Relaxed point defects in AgInS2 (Pna21)

Each is one defect in a periodic cell, named by the atoms that it adds and removes. Nearby atoms may have rearranged, and its site needn't be the most stable one. Unless it was free, the lattice is the bulk crystal's, which may come from another functional.

Co in place of one In atom (Ag12CoIn11S24, charge +2), loosely relaxed in HSE06:
48
Lattice="-7.0493 0 6.7441 0 -8.2986 6.7441 7.0493 8.2986 6.7441" pbc="T T T"
S 0.633 1.056 2.585
Ag -0.612 -1.06 3.5
S 2.985 0.985 5.823
S -0.555 3.151 5.785
S -3.935 0.966 5.865
S 2.881 5.234 5.931
S -0.352 -4.887 6.004
S -0.488 -1.369 6.078
Co 0.56 -3.097 6.719
Ag 0.569 0.964 6.686
In -2.969 -1.118 6.814
Ag 4.137 3.099 6.802
S 0.501 -3.144 8.852
S -6.533 -3.108 9.212
S 3.997 -1.021 9.222
S 0.505 5.148 9.225
S 4.065 7.305 9.231
S -2.907 -5.178 9.331
S -2.99 -1.046 9.283
S 0.609 1.077 9.296
S -2.921 3.101 9.285
S 4.175 3.083 9.379
In -0.54 -5.193 10.03
In -4.047 -7.264 10.116
Ag 2.761 -3.125 10.127
Ag -0.531 -1.11 10.105
In 2.959 1.043 10.101
In -4.048 1.053 10.079
In -0.569 3.112 10.117
In 6.525 3.166 10.139
Ag -4.2 -3.152 10.239
Ag 2.898 5.198 10.151
S 3.038 1.002 12.598
S -0.518 3.145 12.598
S -0.678 -1.126 12.672
S 2.931 5.189 12.717
S -0.583 7.282 12.706
S -4.477 -3.091 12.8
Ag -2.942 -5.059 13.438
Ag -6.38 -7.162 13.472
In 0.548 -3.13 13.511
In -3.024 -1.032 13.506
In 4.107 -1.046 13.484
Ag 0.617 0.996 13.516
Ag 4.246 3.078 13.477
In 0.553 5.203 13.462
S 0.633 1.118 16.142
Ag -0.637 -1.031 16.875

Co in place of one In atom (Ag12CoIn11S24, charge +1, atomic moments summing to 4.3 μB), relaxed in HSE06:
48
Lattice="-7.0493 0 6.7441 0 -8.2986 6.7441 7.0493 8.2986 6.7441" pbc="T T T"
S 0.631 1.059 2.591
Ag -0.626 -1.048 3.483
S -0.528 3.139 5.84
S -0.401 -4.979 5.919
S -3.991 0.974 5.875
S 3.032 1.015 5.858
S 2.898 5.237 5.94
S -0.565 -1.223 6.019
Ag 0.61 0.984 6.726
Co 0.547 -3.075 6.761
In -2.927 -1.081 6.777
Ag 4.159 3.143 6.796
S 0.479 -3.165 9.055
S -6.536 -3.132 9.227
S 4.007 -0.997 9.238
S 0.499 5.144 9.225
S 4.031 7.299 9.231
S -2.898 -5.222 9.339
S -2.997 -1.023 9.262
S 0.607 1.07 9.339
S -2.936 3.104 9.327
S 4.156 3.088 9.364
In -4.063 -7.256 10.141
In -0.539 -5.202 10.095
Ag 2.792 -3.115 10.116
Ag -0.578 -1.112 10.133
In -4.069 1.037 10.121
In 2.961 1.058 10.134
In -0.582 3.103 10.124
In 6.517 3.15 10.175
Ag 2.887 5.176 10.168
Ag -4.158 -3.158 10.251
S 3.018 1.015 12.618
S -0.501 3.156 12.605
S -0.651 -1.091 12.715
S 2.924 5.201 12.726
S -0.61 7.254 12.71
S -4.331 -3.045 12.807
Ag -6.416 -7.184 13.493
Ag -2.951 -5.099 13.462
In 0.542 -3.122 13.487
In -3.026 -1.063 13.49
In 4.085 -1.037 13.503
Ag 0.613 1.029 13.542
Ag 4.255 3.092 13.483
In 0.563 5.207 13.501
S 0.611 1.095 16.132
Ag -0.65 -1.057 16.884

Co in place of one In atom (Ag12CoIn11S24, atomic moments summing to 3.6 μB), relaxed in HSE06:
48
Lattice="-7.0493 0 6.7441 0 -8.2986 6.7441 7.0493 8.2986 6.7441" pbc="T T T"
S 0.621 1.059 2.611
Ag -0.621 -1.05 3.514
S 3.021 1 5.842
S -0.526 3.143 5.82
S -0.395 -4.96 5.904
S -3.984 0.963 5.868
S 2.883 5.244 5.968
S -0.565 -1.241 6.06
Co 0.547 -3.087 6.749
Ag 0.592 0.984 6.729
In -2.939 -1.083 6.784
Ag 4.154 3.12 6.805
S 0.485 -3.176 9.013
S -6.544 -3.131 9.219
S 4.008 -0.996 9.22
S 0.499 5.146 9.224
S 4.04 7.3 9.234
S -3.014 -1.01 9.262
S 0.611 1.079 9.337
S -2.919 3.098 9.33
S -2.902 -5.212 9.351
S 4.175 3.078 9.375
In -4.056 -7.26 10.138
In -0.529 -5.176 10.073
Ag 2.788 -3.091 10.143
Ag -0.56 -1.12 10.128
In -4.068 1.049 10.106
In 2.964 1.048 10.115
In -0.572 3.109 10.122
Ag -4.164 -3.129 10.232
In 6.528 3.137 10.172
Ag 2.889 5.18 10.174
S 3.028 0.999 12.6
S -0.501 3.154 12.598
S -0.667 -1.1 12.704
S 2.912 5.207 12.738
S -0.602 7.261 12.723
S -4.348 -3.065 12.798
Ag -6.42 -7.165 13.512
Ag -2.945 -5.097 13.473
In 0.533 -3.12 13.497
In -3.036 -1.069 13.485
In 4.092 -1.036 13.499
Ag 0.611 1.009 13.538
Ag 4.25 3.09 13.505
In 0.555 5.203 13.494
S 0.633 1.095 16.128
Ag -0.645 -1.038 16.898

Co in place of one In atom (Ag12CoIn11S24, charge -1, atomic moments summing to 2.8 μB), relaxed in HSE06:
48
Lattice="-7.0493 0 6.7441 0 -8.2986 6.7441 7.0493 8.2986 6.7441" pbc="T T T"
S 0.606 1.065 2.62
Ag -0.64 -1.058 3.502
S -0.506 3.154 5.848
S -0.412 -5.046 5.893
S -3.996 0.97 5.872
S 3.033 1.006 5.853
S -0.571 -1.182 6.027
S 2.895 5.239 5.968
Co 0.545 -3.098 6.747
Ag 0.588 0.978 6.733
In -2.898 -1.068 6.752
Ag 4.164 3.117 6.792
S 0.48 -3.178 9.1
S -6.565 -3.154 9.222
S -3.037 -0.992 9.233
S 4.022 -0.987 9.216
S 0.499 5.136 9.224
S 4.024 7.309 9.22
S -2.912 -5.22 9.347
S 0.617 1.068 9.345
S -2.913 3.086 9.338
S 4.167 3.072 9.356
In -4.062 -7.249 10.149
In -0.535 -5.152 10.093
Ag 2.786 -3.096 10.137
Ag -0.6 -1.133 10.137
In -4.085 1.047 10.116
In 2.97 1.045 10.114
In -0.568 3.091 10.114
Ag -4.17 -3.113 10.226
In 6.515 3.117 10.207
Ag 2.899 5.18 10.175
S 3.026 1.007 12.596
S -0.488 3.168 12.59
S -0.653 -1.074 12.722
S 2.908 5.216 12.732
S -0.613 7.242 12.723
S -4.283 -3.055 12.76
Ag -6.421 -7.184 13.532
Ag -2.946 -5.099 13.474
In 0.535 -3.102 13.487
In -3.036 -1.091 13.469
In 4.082 -1.032 13.491
Ag 0.618 1.029 13.538
Ag 4.266 3.099 13.512
In 0.565 5.207 13.506
S 0.632 1.091 16.107
Ag -0.637 -1.037 16.895

Co in place of one In atom (Ag12CoIn11S24, charge -2, atomic moments summing to 1.9 μB), relaxed in HSE06:
48
Lattice="-7.0493 0 6.7441 0 -8.2986 6.7441 7.0493 8.2986 6.7441" pbc="T T T"
S 0.604 1.078 2.615
Ag -0.645 -1.055 3.46
S 3.042 0.992 5.844
S -0.371 -4.985 5.906
S -4.022 0.985 5.865
S -0.523 3.13 5.907
S -0.563 -1.18 5.964
S 2.902 5.234 5.997
In -2.855 -1.037 6.707
Ag 0.587 0.93 6.728
Ag 4.174 3.095 6.781
Co 0.504 -3.047 6.85
S -6.564 -3.163 9.209
S 0.504 -3.198 9.174
S -3.029 -0.987 9.203
S 4.022 -0.998 9.202
S 0.5 5.133 9.226
S 4.006 7.31 9.218
S -2.898 -5.226 9.344
S 0.613 1.046 9.347
S -2.912 3.081 9.336
S 4.161 3.064 9.341
In -4.071 -7.236 10.148
In -0.529 -5.145 10.148
In -4.089 1.035 10.108
In 2.974 1.034 10.097
In -0.566 3.079 10.097
Ag -4.156 -3.102 10.23
Ag 2.806 -3.102 10.169
Ag -0.611 -1.17 10.158
Ag 2.906 5.161 10.183
In 6.509 3.117 10.251
S 3.035 1.013 12.581
S -0.48 3.169 12.575
S -4.353 -3.049 12.742
S -0.646 -1.072 12.741
S 2.921 5.224 12.737
S -0.615 7.243 12.721
In -3.058 -1.148 13.438
Ag -6.458 -7.14 13.518
Ag -3 -5.037 13.457
In 0.529 -3.11 13.481
In 4.08 -1.024 13.493
Ag 0.63 1.033 13.532
Ag 4.333 3.097 13.502
In 0.577 5.209 13.503
S 0.631 1.093 16.092
Ag -0.64 -1.031 16.886

Co in place of one In atom (Ag12CoIn11S24, charge -4, atomic moments summing to 1.9 μB), loosely relaxed in HSE06:
48
Lattice="-7.0493 0 6.7441 0 -8.2986 6.7441 7.0493 8.2986 6.7441" pbc="T T T"
S 0.568 1.077 2.639
Ag -0.655 -1.052 3.556
S 3.024 1.004 5.842
S -0.558 3.141 5.832
S -0.442 -5.16 5.87
S -3.979 0.996 5.923
S 2.913 5.204 5.935
S -0.512 -1.157 6.07
Co 0.465 -3.199 6.673
In -2.827 -1.044 6.739
Ag 0.585 1.015 6.756
Ag 4.177 3.113 6.767
S 0.47 -3.139 9.011
S -6.553 -3.138 9.242
S -3.063 -0.978 9.234
S 4.029 -0.983 9.202
S 0.502 5.137 9.21
S 0.556 1.057 9.341
S -2.958 3.117 9.349
S 4.16 3.09 9.324
S 4.03 7.308 9.274
S -2.923 -5.197 9.365
In -0.519 -5.077 10.077
Ag 2.725 -3.049 10.139
In -4.113 1.067 10.11
In 2.936 1.057 10.102
In -0.595 3.102 10.118
In -4.052 -7.249 10.187
Ag -0.603 -1.173 10.151
In 6.498 3.107 10.196
Ag 2.896 5.169 10.189
Ag -4.155 -3.095 10.272
S 3.015 1.006 12.588
S -0.465 3.161 12.605
S -0.644 -1.062 12.714
S -0.493 7.235 12.685
S -4.353 -3.054 12.784
S 2.99 5.212 12.756
In -3.044 -1.131 13.442
Ag -2.967 -5.028 13.481
In 0.555 -3.12 13.454
In 4.151 -1.051 13.488
Ag 0.637 1.014 13.538
Ag 4.26 3.062 13.534
In 0.626 5.204 13.512
Ag -6.404 -7.225 13.559
S 0.65 1.093 16.099
Ag -0.644 -1.04 16.876
